Relaxed point defects in TeO2 (P212121)

Each is one defect in a periodic cell, named by the atoms that it adds and removes. Nearby atoms may have rearranged, and its site needn't be the most stable one. Unless it was free, the lattice is the bulk crystal's, which may come from another functional.

One interstitial Sc atom (O32ScTe16, charge +3), loosely relaxed in r2SCAN:
49
Lattice="0 -9.7633 0 0 -4.8816 8.7853 -8.8658 -4.8816 0" pbc="T T T"
O -3.285 -11.465 0.191
O -7.686 -6.707 0.175
O -3.221 -6.616 0.3
O -7.671 -11.363 0.38
Te -5.069 -11.755 0.711
Te -4.868 -7.431 0.78
Te -0.585 -7.005 0.819
Te -0.536 -2.313 0.827
O -3.677 -8.613 1.888
O -8.099 -8.493 1.936
Sc -5.779 -4.638 1.891
O -3.77 -3.934 2.024
O -7.735 -13.808 2.077
O -0.793 -10.965 2.315
O -5.304 -6.484 2.349
O -5.199 -10.916 2.355
O -0.811 -6.058 2.394
Te -8.333 -9.548 3.445
Te -3.929 -9.59 3.494
Te -8.476 -14.702 3.574
Te -3.468 -4.676 3.73
O -1.288 -9.006 3.88
O -5.432 -14.125 3.999
O -5.671 -9.056 4.032
O -1.238 -4.032 3.965
O -7.875 -13.074 4.731
O -7.89 -8.035 4.741
O -3.446 -7.976 4.68
O -3.338 -12.843 4.801
Te -6.155 -12.435 5.18
Te -1.685 -7.48 5.223
Te -6.131 -7.489 5.282
Te -1.576 -12.221 5.359
O -7.277 -10.995 6.235
O -2.915 -5.944 6.217
O -2.974 -10.951 6.334
O -7.487 -15.869 6.359
O -5.909 -13.442 6.722
O -1.527 -8.546 6.75
O -1.331 -13.32 6.825
O -5.912 -8.525 6.815
Te -7.287 -14.676 7.747
Te -2.674 -14.741 7.79
Te -7.265 -9.936 7.759
Te -2.808 -9.86 7.827
O -0.989 -5.619 8.332
O -5.507 -15.145 8.38
O -1.048 -10.4 8.402
O -5.582 -10.279 8.686

One interstitial Sc atom (O32ScTe16, charge +1), loosely relaxed in r2SCAN:
49
Lattice="0 -9.7633 0 0 -4.8816 8.7853 -8.8658 -4.8816 0" pbc="T T T"
O -5.71 -10.122 0.084
O -7.588 -6.525 0.213
O -3.26 -11.506 0.261
O -3.228 -6.652 0.316
Te -4.875 -12.203 0.845
O -7.826 -11.142 0.852
Te -4.98 -7.077 0.878
Te -0.347 -2.369 0.931
Te -0.65 -7.089 1.071
O -7.852 -8.274 1.865
O -3.727 -3.73 1.868
O -3.659 -8.633 1.956
O -8.145 -13.391 2.057
Sc -6.739 -9.839 2.091
O -0.709 -10.916 2.311
O -5.178 -11.247 2.43
O -5.105 -6.121 2.463
O -1.15 -6.318 2.702
Te -8.401 -14.551 3.472
Te -3.746 -9.591 3.527
Te -3.87 -4.711 3.48
O -1.287 -3.838 3.699
O -5.647 -9.164 3.843
O -5.633 -14.011 4.039
Te -8.791 -10.038 4.15
O -1.277 -9.16 4.081
O -3.498 -12.799 4.647
O -7.864 -12.986 4.824
O -3.513 -8.089 4.777
O -7.951 -8.336 5.087
Te -6.093 -12.415 5.211
Te -1.744 -12.27 5.194
Te -6.207 -7.624 5.238
Te -1.744 -7.516 5.357
O -7.235 -10.991 6.344
O -3.002 -6.095 6.297
O -2.974 -10.954 6.384
O -7.244 -16.043 6.573
O -1.522 -13.449 6.622
O -5.692 -8.642 6.699
O -5.833 -13.496 6.758
O -1.49 -8.568 6.868
Te -7.192 -14.618 7.737
Te -2.651 -14.769 7.797
Te -7.142 -9.863 7.813
Te -2.78 -9.893 7.906
O -0.96 -5.61 8.283
O -5.409 -10.342 8.519
O -1.074 -10.367 8.618

One interstitial Sc atom (O32ScTe16, charge +2, atomic moments summing to 0.7 μB), loosely relaxed in r2SCAN:
49
Lattice="0 -9.7633 0 0 -4.8816 8.7853 -8.8658 -4.8816 0" pbc="T T T"
O -3.23 -11.47 0.218
O -7.662 -6.573 0.305
O -3.218 -6.614 0.301
O -7.607 -11.434 0.375
Te -5.007 -11.807 0.736
Te -4.858 -7.386 0.813
Te -0.523 -2.293 0.802
Te -0.476 -7.148 0.902
O -3.678 -8.608 1.871
O -8.093 -8.517 1.908
O -7.967 -13.565 2.035
Sc -6.015 -4.673 1.979
O -3.92 -3.924 2.013
O -0.835 -10.999 2.317
O -5.162 -10.939 2.362
O -5.264 -6.484 2.395
O -0.757 -6.083 2.393
Te -8.341 -9.552 3.425
Te -3.902 -9.568 3.485
Te -8.481 -14.742 3.57
O -1.349 -8.853 3.727
Te -3.538 -4.667 3.704
O -1.24 -4.029 3.915
O -5.464 -14.113 4.05
O -5.664 -9.062 4.008
O -3.346 -12.817 4.747
O -7.878 -8.015 4.708
O -3.481 -7.965 4.693
O -7.893 -13.117 4.796
Te -6.185 -12.434 5.23
Te -6.107 -7.482 5.233
Te -1.671 -7.509 5.155
Te -1.575 -12.219 5.332
O -2.969 -5.924 6.221
O -7.291 -11.009 6.301
O -7.433 -15.89 6.37
O -2.942 -10.985 6.353
O -1.479 -8.606 6.664
O -5.899 -13.427 6.771
O -1.327 -13.36 6.77
O -5.9 -8.55 6.76
Te -7.261 -14.729 7.788
Te -2.673 -14.731 7.774
Te -7.24 -9.862 7.759
Te -2.695 -9.89 7.847
O -0.976 -5.623 8.3
O -5.468 -15.184 8.394
O -0.969 -10.487 8.394
O -5.598 -10.184 8.739
